Relaxed structures from a DFT study of CH2CCHC(CH2)O adsorbed on Mo(110)

They can include metastable forms and reference structures, such as a clean host or a free molecule. Learned potentials proposed many of the starting structures, and made any amorphous part.

A slab (C5H5Mo64O), relaxed in rev-vdW-DF2 with the first 32 atoms held:
75
Lattice="10.9074 0 0 -3.6358 10.2836 0 0 0 22.5" pbc="T T F"
Mo 0 0 6
Mo 2.727 0 6
Mo 5.454 0 6
Mo 8.181 0 6
Mo -0.909 2.571 6
Mo 1.818 2.571 6
Mo 4.545 2.571 6
Mo 7.272 2.571 6
Mo -1.818 5.142 6
Mo 0.909 5.142 6
Mo 3.636 5.142 6
Mo 6.363 5.142 6
Mo -2.727 7.713 6
Mo 0 7.713 6
Mo 2.727 7.713 6
Mo 5.454 7.713 6
Mo 0.909 1.285 8.226
Mo 3.636 1.285 8.226
Mo 6.363 1.285 8.226
Mo 9.089 1.285 8.226
Mo 0 3.856 8.226
Mo 2.727 3.856 8.226
Mo 5.454 3.856 8.226
Mo 8.181 3.856 8.226
Mo -0.909 6.427 8.226
Mo 1.818 6.427 8.226
Mo 4.545 6.427 8.226
Mo 7.272 6.427 8.226
Mo -1.818 8.998 8.226
Mo 0.909 8.998 8.226
Mo 3.636 8.998 8.226
Mo 6.363 8.998 8.226
Mo 4.545 2.604 10.438
Mo 3.647 5.157 10.442
Mo 8.171 7.692 10.437
Mo 4.544 10.276 10.439
Mo 7.271 10.257 10.437
Mo 2.715 0.007 10.52
Mo -0.904 2.557 10.451
Mo 1.831 2.566 10.52
Mo 7.28 2.568 10.454
Mo -1.812 5.137 10.456
Mo 0.924 5.129 10.482
Mo 6.362 5.144 10.461
Mo -0.004 7.716 10.468
Mo 2.707 7.715 10.463
Mo 5.449 7.704 10.461
Mo 1.814 10.277 10.459
Mo 6.399 1.283 12.578
Mo 9.117 1.267 12.611
Mo -0.052 3.887 12.648
Mo 5.46 3.885 12.572
Mo 8.206 3.868 12.592
Mo 1.819 6.412 12.614
Mo 4.547 6.398 12.591
Mo 7.276 6.434 12.598
Mo -0.948 6.493 12.578
Mo -1.819 8.989 12.624
Mo 3.636 8.995 12.598
Mo 6.322 8.974 12.569
Mo 3.814 1.252 12.689
Mo 2.713 3.841 12.694
Mo 0.975 8.962 12.684
Mo 0.726 1.288 12.774
O 1.686 0.105 14.277
C 1.491 2.826 14.253
C 2.828 0.772 14.645
C 1.26 4.205 14.588
C 4.07 0.047 14.695
C 2.73 2.203 14.703
H 0.196 4.563 14.673
H 0.309 9.233 14.868
H 4.876 0.471 15.299
H 3.406 2.733 15.387
H 1.84 4.697 15.379

A slab (C5H5Mo64O), relaxed in rev-vdW-DF2 with the first 32 atoms held:
75
Lattice="10.9074 0 0 -3.6358 10.2836 0 0 0 22.5" pbc="T T F"
Mo 0 0 6
Mo 2.727 0 6
Mo 5.454 0 6
Mo 8.181 0 6
Mo -0.909 2.571 6
Mo 1.818 2.571 6
Mo 4.545 2.571 6
Mo 7.272 2.571 6
Mo -1.818 5.142 6
Mo 0.909 5.142 6
Mo 3.636 5.142 6
Mo 6.363 5.142 6
Mo -2.727 7.713 6
Mo 0 7.713 6
Mo 2.727 7.713 6
Mo 5.454 7.713 6
Mo 0.909 1.285 8.226
Mo 3.636 1.285 8.226
Mo 6.363 1.285 8.226
Mo 9.089 1.285 8.226
Mo 0 3.856 8.226
Mo 2.727 3.856 8.226
Mo 5.454 3.856 8.226
Mo 8.181 3.856 8.226
Mo -0.909 6.427 8.226
Mo 1.818 6.427 8.226
Mo 4.545 6.427 8.226
Mo 7.272 6.427 8.226
Mo -1.818 8.998 8.226
Mo 0.909 8.998 8.226
Mo 3.636 8.998 8.226
Mo 6.363 8.998 8.226
Mo 4.564 2.591 10.44
Mo 7.287 2.586 10.441
Mo 0.906 5.138 10.447
Mo -0.02 7.689 10.427
Mo 8.167 7.69 10.436
Mo 2.755 0.001 10.489
Mo 5.455 0.016 10.487
Mo 8.178 0.006 10.475
Mo -0.898 2.558 10.457
Mo 1.835 2.559 10.473
Mo 6.362 5.147 10.463
Mo 9.09 5.125 10.458
Mo 3.634 5.153 10.462
Mo 2.712 7.727 10.48
Mo 5.44 7.721 10.466
Mo -3.613 10.27 10.479
Mo 0.911 1.336 12.649
Mo 9.134 1.274 12.584
Mo 0.03 3.838 12.598
Mo 5.48 3.846 12.581
Mo 8.176 3.832 12.592
Mo 2.741 3.914 12.58
Mo -0.906 6.383 12.576
Mo 4.531 6.447 12.622
Mo 7.25 6.402 12.566
Mo 1.803 6.452 12.608
Mo -1.849 8.865 12.649
Mo 6.34 9.011 12.631
Mo 6.326 1.247 12.676
Mo 3.709 1.401 12.701
Mo 0.874 8.929 12.658
Mo 3.739 8.985 12.696
C 5.031 0.218 14.22
O 2.317 0.906 14.225
C 6.491 0.076 14.516
C -0.992 9.921 14.673
H 3.14 9.291 14.771
C 0.42 9.664 14.844
C -2.074 9.055 14.968
H 6.938 0.71 15.297
H -3.012 9.526 15.272
H -1.839 8.111 15.464
H 0.718 8.931 15.603

A slab (C5H5Mo64O), relaxed in rev-vdW-DF2 with the first 32 atoms held:
75
Lattice="10.9074 0 0 -3.6358 10.2836 0 0 0 22.5" pbc="T T F"
Mo 0 0 6
Mo 2.727 0 6
Mo 5.454 0 6
Mo 8.181 0 6
Mo -0.909 2.571 6
Mo 1.818 2.571 6
Mo 4.545 2.571 6
Mo 7.272 2.571 6
Mo -1.818 5.142 6
Mo 0.909 5.142 6
Mo 3.636 5.142 6
Mo 6.363 5.142 6
Mo -2.727 7.713 6
Mo 0 7.713 6
Mo 2.727 7.713 6
Mo 5.454 7.713 6
Mo 0.909 1.285 8.226
Mo 3.636 1.285 8.226
Mo 6.363 1.285 8.226
Mo 9.089 1.285 8.226
Mo 0 3.856 8.226
Mo 2.727 3.856 8.226
Mo 5.454 3.856 8.226
Mo 8.181 3.856 8.226
Mo -0.909 6.427 8.226
Mo 1.818 6.427 8.226
Mo 4.545 6.427 8.226
Mo 7.272 6.427 8.226
Mo -1.818 8.998 8.226
Mo 0.909 8.998 8.226
Mo 3.636 8.998 8.226
Mo 6.363 8.998 8.226
Mo 4.547 2.584 10.446
Mo 3.645 5.182 10.431
Mo 2.729 7.761 10.43
Mo 7.267 10.254 10.433
Mo 5.421 0.025 10.478
Mo 8.173 0.008 10.469
Mo 10.002 2.538 10.451
Mo 1.813 2.55 10.496
Mo 7.263 2.574 10.452
Mo -1.789 5.113 10.492
Mo 0.913 5.138 10.477
Mo 6.373 5.144 10.454
Mo -2.711 7.7 10.465
Mo 0.008 7.702 10.471
Mo 5.458 7.712 10.462
Mo -0.914 10.281 10.464
Mo 0.92 1.206 12.616
Mo 6.306 1.308 12.6
Mo 9.063 1.286 12.56
Mo 8.15 3.826 12.603
Mo 2.784 3.905 12.599
Mo 5.478 3.871 12.588
Mo 7.28 6.424 12.611
Mo 1.869 6.482 12.625
Mo 4.56 6.454 12.581
Mo -1.825 8.978 12.601
Mo 0.884 8.997 12.602
Mo 3.625 9.005 12.588
Mo 6.353 8.987 12.586
Mo -0.959 6.407 12.674
Mo 3.614 1.284 12.811
Mo -0.02 3.814 12.779
C 1.514 5.006 14.156
O 0.778 2.373 14.355
C 0.073 5.188 14.487
H -0.242 6.28 14.614
C 2.071 2.648 14.741
C 2.41 4.028 14.794
C 2.959 1.546 15.009
H 2.48 0.645 15.405
H 3.291 4.345 15.357
H -0.304 4.671 15.383
H 3.877 1.821 15.543

A slab (C5H5Mo64O), relaxed in rev-vdW-DF2 with the first 32 atoms held:
75
Lattice="10.9074 0 0 -3.6358 10.2836 0 0 0 22.5" pbc="T T F"
Mo 0 0 6
Mo 2.727 0 6
Mo 5.454 0 6
Mo 8.181 0 6
Mo -0.909 2.571 6
Mo 1.818 2.571 6
Mo 4.545 2.571 6
Mo 7.272 2.571 6
Mo -1.818 5.142 6
Mo 0.909 5.142 6
Mo 3.636 5.142 6
Mo 6.363 5.142 6
Mo -2.727 7.713 6
Mo 0 7.713 6
Mo 2.727 7.713 6
Mo 5.454 7.713 6
Mo 0.909 1.285 8.226
Mo 3.636 1.285 8.226
Mo 6.363 1.285 8.226
Mo 9.089 1.285 8.226
Mo 0 3.856 8.226
Mo 2.727 3.856 8.226
Mo 5.454 3.856 8.226
Mo 8.181 3.856 8.226
Mo -0.909 6.427 8.226
Mo 1.818 6.427 8.226
Mo 4.545 6.427 8.226
Mo 7.272 6.427 8.226
Mo -1.818 8.998 8.226
Mo 0.909 8.998 8.226
Mo 3.636 8.998 8.226
Mo 6.363 8.998 8.226
Mo 8.177 -0.001 10.428
Mo -0.902 2.562 10.437
Mo 7.268 2.556 10.449
Mo 6.337 5.127 10.435
Mo 9.067 5.116 10.417
Mo 2.738 0.007 10.468
Mo 5.463 0.003 10.455
Mo 1.82 2.576 10.453
Mo 4.54 2.573 10.472
Mo 3.625 5.15 10.463
Mo 0.903 5.156 10.465
Mo -2.716 7.69 10.516
Mo -0.016 7.729 10.487
Mo 2.729 7.711 10.463
Mo 5.471 7.694 10.491
Mo -3.617 10.27 10.482
Mo 3.621 1.315 12.583
Mo 6.375 1.279 12.593
Mo 9.101 1.298 12.594
Mo 0.927 1.362 12.597
Mo 0.031 3.829 12.6
Mo 5.451 3.829 12.561
Mo 8.205 3.84 12.556
Mo 2.739 3.882 12.618
Mo 1.885 6.416 12.62
Mo 0.909 8.996 12.62
Mo 3.647 9.012 12.588
Mo 6.301 9.137 12.618
Mo 7.288 6.304 12.713
Mo -0.849 6.36 12.669
Mo 4.566 6.485 12.667
Mo -1.786 9.056 12.789
C -1.032 7.514 14.345
O 7.427 8.7 14.312
C 6.155 6.647 14.727
C 7.408 7.373 14.675
C -0.465 8.776 14.667
H 0.67 8.822 14.702
C -2.211 6.76 14.773
H 5.264 7.274 14.92
H 6.177 5.728 15.321
H 8.815 5.876 15.406
H -0.859 9.401 15.48

A slab (C5H5Mo64O), relaxed in rev-vdW-DF2 with the first 32 atoms held:
75
Lattice="10.9074 0 0 -3.6358 10.2836 0 0 0 22.5" pbc="T T F"
Mo 0 0 6
Mo 2.727 0 6
Mo 5.454 0 6
Mo 8.181 0 6
Mo -0.909 2.571 6
Mo 1.818 2.571 6
Mo 4.545 2.571 6
Mo 7.272 2.571 6
Mo -1.818 5.142 6
Mo 0.909 5.142 6
Mo 3.636 5.142 6
Mo 6.363 5.142 6
Mo -2.727 7.713 6
Mo 0 7.713 6
Mo 2.727 7.713 6
Mo 5.454 7.713 6
Mo 0.909 1.285 8.226
Mo 3.636 1.285 8.226
Mo 6.363 1.285 8.226
Mo 9.089 1.285 8.226
Mo 0 3.856 8.226
Mo 2.727 3.856 8.226
Mo 5.454 3.856 8.226
Mo 8.181 3.856 8.226
Mo -0.909 6.427 8.226
Mo 1.818 6.427 8.226
Mo 4.545 6.427 8.226
Mo 7.272 6.427 8.226
Mo -1.818 8.998 8.226
Mo 0.909 8.998 8.226
Mo 3.636 8.998 8.226
Mo 6.363 8.998 8.226
Mo 2.731 0.027 10.441
Mo 1.834 2.594 10.433
Mo 6.35 5.121 10.432
Mo 5.444 7.672 10.43
Mo 0.012 0.002 10.464
Mo 5.46 0.006 10.463
Mo -0.895 2.566 10.48
Mo 4.549 2.567 10.469
Mo 7.286 2.558 10.479
Mo 3.626 5.137 10.461
Mo 0.887 5.158 10.473
Mo 9.062 5.154 10.47
Mo -0.001 7.731 10.452
Mo 2.722 7.715 10.453
Mo 8.179 7.695 10.479
Mo 4.55 10.277 10.469
Mo 3.623 1.293 12.593
Mo 6.396 1.282 12.617
Mo 2.718 3.84 12.591
Mo -0.007 3.876 12.595
Mo 5.436 3.85 12.587
Mo 8.18 3.858 12.582
Mo 1.826 6.444 12.6
Mo 4.545 6.427 12.568
Mo 0.926 9.019 12.586
Mo 3.632 9.009 12.609
Mo 6.324 8.986 12.582
Mo 0.899 1.281 12.655
Mo 9.098 1.327 12.7
Mo -0.848 6.458 12.728
Mo -1.773 9.016 12.652
Mo 7.261 6.425 12.759
C -3.387 9.628 14.229
C -0.178 0.73 14.512
H 9.619 0.808 14.741
O 7.527 6.713 14.693
C -2.237 7.433 14.769
C -2.308 8.898 14.838
C -1.027 6.69 14.997
H 0.328 1.292 15.32
H -0.184 7.26 15.398
H -1.171 5.705 15.453
H -1.613 9.383 15.536
